Relaxed surfaces of Ga5As3Se3 (Cm)

Miller indices refer to the conventional cell with roughly a = 6.8 Å, b = 11.8 Å, c = 6.8 Å, beta = 109.5°. A slab's termination, or an adsorbate's site, needn't be the most stable one. Unless it was free, the lattice is the bulk crystal's, which may come from another functional.

A (010) slab (6 As, 10 Ga and 6 Se atoms), relaxed in r2SCAN:
22
Lattice="6.8307 0 0 2.3028 6.4652 0 0 0 23.8531" pbc="T T F"
Se 4.298 5.465 6.356
As 7.032 2.454 6.741
Ga 4.906 3.446 7.365
Ga 0.203 0.11 7.462
Ga 8.002 3.315 8.848
As 7.682 5.708 8.948
Se 3.455 2.322 8.952
Se 4.53 5.649 10.84
As 6.863 2.37 10.886
Ga 8.977 6.364 10.879
Ga 4.559 3.198 10.978
Ga 1.143 3.198 12.875
As 3.447 2.37 12.967
Se 7.946 5.649 13.013
Ga 5.561 6.364 12.974
Se 6.87 2.322 14.901
As 4.267 5.708 14.905
Ga 4.587 3.315 15.005
Ga 3.619 0.11 16.391
Ga 1.491 3.446 16.488
As 3.617 2.454 17.112
Se 7.713 5.465 17.497

A (101) slab (18 As, 30 Ga and 18 Se atoms), relaxed in r2SCAN with the first 22 atoms held:
66
Lattice="11.1901 0 0 0 11.8751 0 0 0 24.1003" pbc="T T F"
As 4.385 0 10.916
Ga 8.388 1.988 11.135
Se 4.159 4.029 11.138
Ga 8.306 5.938 11.059
Se 4.159 7.846 11.138
Ga 8.388 9.887 11.135
Se 9.827 0 11.211
Ga 2.914 1.883 11.178
As 9.804 3.969 11.19
As 9.804 7.906 11.19
Ga 2.914 9.992 11.178
As 1.598 5.938 12.89
Ga 5.519 0 13.032
Se 1.371 1.909 13.112
Ga 5.6 3.95 13.108
Ga 5.6 7.925 13.108
Se 1.371 9.966 13.112
As 7.016 1.968 13.163
Ga 0.126 4.054 13.152
Se 7.039 5.938 13.184
Ga 0.126 7.821 13.152
As 7.016 9.907 13.163
Se 3.838 0 6.517
As 9.954 0 6.914
As 4.379 3.914 7.009
As 4.379 7.961 7.009
Se 9.848 3.961 7.083
Se 9.848 7.914 7.083
Ga 3.083 1.964 7.573
Ga 3.207 5.938 7.647
Ga 3.083 9.911 7.573
Ga 8.819 1.961 7.66
Ga 8.819 9.914 7.66
As 7.196 5.938 8.915
Ga 11.143 0 9.092
Se 6.927 1.88 9.143
Ga 11.101 3.96 9.103
Ga 5.669 4.08 9.143
Ga 5.669 7.795 9.143
Ga 11.101 7.915 9.103
Se 6.927 9.996 9.143
Se 1.365 5.938 9.204
As 1.371 1.992 9.258
As 1.371 9.883 9.258
As 9.859 0 14.829
Ga 2.835 5.938 14.96
Ga 2.832 1.985 15.13
Se 9.716 4.054 15.07
Se 9.716 7.821 15.07
Ga 2.832 9.89 15.13
Se 4.278 0 15.182
Ga 8.395 1.866 15.25
As 4.282 3.975 15.156
As 4.282 7.9 15.156
Ga 8.395 10.009 15.25
Ga 0.269 0 16.549
Ga 0.356 3.811 16.534
Ga 0.356 8.064 16.534
Ga 6.076 4.151 16.879
Ga 6.076 7.724 16.879
Se 1.432 5.938 17.117
Se 7.076 2.027 17.183
Se 7.076 9.848 17.183
As 1.599 1.932 17.287
As 1.599 9.943 17.287
As 6.901 5.938 18.067

A (110) slab (6 As, 10 Ga and 6 Se atoms), relaxed in r2SCAN with the first 9 atoms held:
22
Lattice="6.8497 0 0 1.1482 6.7663 0 0 0 24.3604" pbc="T T F"
Ga 4.544 3.964 10.445
Se 6.921 4.571 10.809
Ga 5.724 0.158 11.459
Se 1.161 1.008 11.733
Se 3.381 4.009 12.627
Ga 3.469 6.339 13.353
As 4.598 0.393 13.621
Ga 4.722 2.772 14.308
As 7.029 3.449 14.272
Se 6.808 5.771 6.994
As 1.319 2.157 7.687
Ga 6.137 1.012 8.041
Ga 1.23 4.449 8.548
As 3.551 5.159 8.63
Ga 2.297 0.675 9.375
As 4.567 1.575 9.86
Ga 6.797 5.67 15.28
As 2.263 6.545 15.565
Ga 1.333 2.18 15.858
Se 3.565 2.792 16.614
Ga 3.815 5.184 16.733
Se 5.862 5.826 17.532

A (13-3) slab (18 As, 30 Ga and 18 Se atoms), relaxed in r2SCAN with the first 22 atoms held:
66
Lattice="11.8383 0 0 3.8968 11.1826 0 0 0 24.0942" pbc="T T F"
Ga 9.82 2.849 10.931
Se 5.308 2.32 10.97
Se 6.536 6.147 11.041
Ga 11.158 6.547 11.031
Ga 12.466 10.262 11.023
As 10.568 0.493 11.072
Ga 3.351 0.812 11.086
Se 11.884 4.202 11.093
As 13.177 7.932 11.061
As 7.633 9.621 11.055
Ga 4.554 4.674 11.182
Ga 9.133 9.371 12.912
Se 1.953 1.486 13.021
Ga 6.575 1.885 13.012
As 8.594 3.271 13.042
As 3.05 4.959 13.036
Ga 7.883 5.601 13.003
Se 4.622 8.841 12.951
As 9.882 7.014 13.053
Ga 2.665 7.333 13.067
Se 11.198 10.723 13.074
Ga 11.809 0.013 13.163
Se 5 2.47 6.44
As 13.247 7.744 6.717
Se 11.901 4.129 6.936
As 6.744 6.04 6.904
As 8.091 9.765 6.9
Se 10.592 0.442 7.058
Ga 3.628 0.861 7.465
Ga 4.891 4.594 7.457
Ga 12.797 9.829 7.523
Ga 6.276 8.308 7.594
Ga 10.164 2.789 7.684
Ga 14.282 7.519 8.834
Ga 13.092 3.808 8.968
Ga 7.938 5.534 9.028
Se 9.931 6.992 8.962
Se 11.15 10.81 9.037
As 1.999 1.472 9.138
As 8.274 3.12 9.054
As 3.261 5.185 9.113
Ga 9.106 9.337 9.148
Ga 3.971 11.16 9.085
Se 4.596 8.831 9.235
Ga 3.352 0.879 14.945
Se 11.704 4.243 14.896
Ga 4.551 4.775 14.93
As 10.233 0.304 15.009
As 5.269 2.37 15.001
Se 13.101 7.998 14.985
Ga 5.888 8.391 15.045
As 7.951 9.757 15.038
Ga 9.799 2.685 15.149
Se 6.656 6.055 15.1
Ga 10.94 6.624 15.283
Ga 1.624 3.777 16.373
Ga 4.096 10.976 16.419
Ga 2.957 7.328 16.527
Ga 6.822 1.704 16.749
Ga 9.573 9.201 16.839
Se 1.992 1.426 16.979
Se 8.553 3.216 17.112
As 3.458 5.061 17.189
As 4.766 8.803 17.21
As 10.123 7.031 17.43
Se 10.505 11.014 18.064
